Relaxed structures from a DFT study of a vacancy of Hf next to a vacancy of O in HfO2 (P21/c); on the O site with 3 Hf at a mean 2.08 Å

They can include metastable forms, forms that only their symmetry keeps from distorting, and reference structures, such as a clean host or a free molecule. Many lattices were held, and may come from another functional. Learned potentials proposed many of the starting structures, and made any amorphous part.

A supercell with the defect (47 Hf and 95 O atoms, charge -3, net moment 1 μB), relaxed in HSE06:
142
Lattice="-4.2489 10.3633 -5.2169 4.2489 10.3633 5.2169 11.0918 -5.1816 -5.2374" pbc="T T T"
O 5.952 6.65 -7.789
O 6.5 3.709 -7.657
O 6.702 9.074 -7.736
O 8.484 0.871 -7.055
O 8.507 11.275 -7.066
O 3.313 6.017 -7.019
O 8.519 6.184 -6.951
Hf 5.142 4.991 -6.806
Hf 5.1 10.127 -6.773
Hf 7.282 2.372 -6.336
Hf 2.196 7.542 -6.312
Hf 7.279 7.53 -6.343
O -1.167 8.593 -6.077
O 9.005 -1.689 -6.028
O 3.898 3.482 -6.001
O 9.001 3.455 -6.042
O 3.912 8.632 -6.028
O 8.999 8.704 -5.992
O 10.829 -3.804 -5.455
O 10.848 1.257 -5.353
O 0.659 6.406 -5.35
O 5.739 11.629 -5.354
O 5.734 1.257 -5.348
O 5.734 6.422 -5.269
O 10.874 6.441 -5.344
O 0.61 11.624 -5.339
O 10.848 11.565 -5.344
O 6.229 3.927 -5.081
O 1.119 9.113 -5.131
O 6.199 9.129 -5.113
O 8.051 1.712 -4.419
O 2.934 6.913 -4.406
O 8.021 6.927 -4.378
O 2.924 12.08 -4.432
O 8.065 12.078 -4.439
Hf 4.66 2.821 -4.151
Hf 9.764 2.82 -4.165
Hf 9.758 7.97 -4.163
Hf 4.645 13.162 -4.152
Hf 9.842 -2.466 -4.132
Hf -0.473 8.017 -4.136
Hf 4.664 7.987 -4.146
Hf -0.414 13.204 -4.146
Hf 9.814 13.231 -4.146
Hf 6.905 0.201 -3.705
Hf 11.983 0.223 -3.717
Hf 1.754 5.41 -3.695
Hf 6.864 5.406 -3.692
Hf 11.985 5.384 -3.719
Hf 1.742 10.553 -3.685
Hf 6.894 10.592 -3.717
Hf 11.985 10.573 -3.727
Hf 6.873 15.765 -3.697
O -1.479 9.505 -3.458
O 8.611 -0.893 -3.42
O 3.468 4.31 -3.396
O 8.584 4.315 -3.421
O 3.498 9.511 -3.431
O 8.587 9.483 -3.408
O 3.474 14.675 -3.434
O 8.549 14.676 -3.423
O 10.423 11.626 -2.761
O 5.324 1.331 -2.733
O 10.424 1.342 -2.749
O 0.191 6.517 -2.724
O 5.295 6.519 -2.697
O 10.412 6.493 -2.741
O 0.202 11.729 -2.742
O 5.321 11.694 -2.75
O 5.283 16.883 -2.744
O 5.792 -1.345 -2.513
O 0.669 3.845 -2.498
O 5.771 3.846 -2.485
O 10.884 3.848 -2.508
O 0.792 9.024 -2.497
O 5.793 9.022 -2.506
O 10.9 8.998 -2.519
O 0.677 14.23 -2.488
O 5.766 14.2 -2.502
O 2.498 0.868 -1.777
O 7.622 0.856 -1.814
O 7.605 6.039 -1.787
O 2.497 6.057 -1.808
O 12.737 6.071 -1.847
O 2.521 11.246 -1.826
O 7.622 11.236 -1.817
O 2.494 16.388 -1.808
Hf -1.052 10.177 -1.66
Hf 9.348 10.144 -1.554
Hf 4.211 -0.225 -1.526
Hf -0.905 4.96 -1.516
Hf 4.203 4.965 -1.521
Hf 9.336 4.967 -1.538
Hf 4.23 10.152 -1.549
Hf -0.901 15.32 -1.51
Hf 4.211 15.327 -1.533
Hf 1.293 2.376 -1.11
Hf 6.443 2.356 -1.099
Hf 11.568 2.386 -1.09
Hf 11.583 7.549 -1.099
Hf 1.313 7.586 -1.087
Hf 6.438 7.557 -1.085
Hf 1.312 12.717 -1.08
Hf 6.466 12.754 -1.089
Hf 1.297 17.959 -1.064
O 8.15 3.449 -0.825
O 3.036 3.453 -0.781
O 13.171 3.556 -0.787
O 8.158 8.639 -0.815
O 3.063 8.652 -0.803
O 3.046 13.816 -0.811
O 4.878 6.436 -0.105
O 9.984 6.447 -0.133
O 4.894 11.617 -0.144
O 0.153 19.342 -0.041
O 0.269 3.941 0.111
O 5.353 3.933 0.112
O 10.433 3.934 0.107
O 0.247 9.08 0.131
O 5.367 9.113 0.093
O 10.467 9.114 0.096
O 0.259 14.262 0.115
O 5.352 14.278 0.117
O 2.09 6.891 0.789
O 7.178 6.924 0.81
O 12.296 6.895 0.781
O 2.098 12.05 0.78
O 7.188 12.092 0.803
O 2.069 17.254 0.791
Hf 3.787 8.004 1.083
Hf 8.91 7.997 1.069
Hf 3.789 13.164 1.068
Hf 6.012 5.418 1.546
Hf 6.012 10.577 1.51
O 2.598 4.266 1.816
O 2.612 9.476 1.83
O 7.746 9.518 1.786
O 2.617 14.655 1.806
O 4.464 11.69 2.444
O 4.439 6.539 2.499
O 4.955 9.051 2.671
Hf 3.397 10.156 3.74
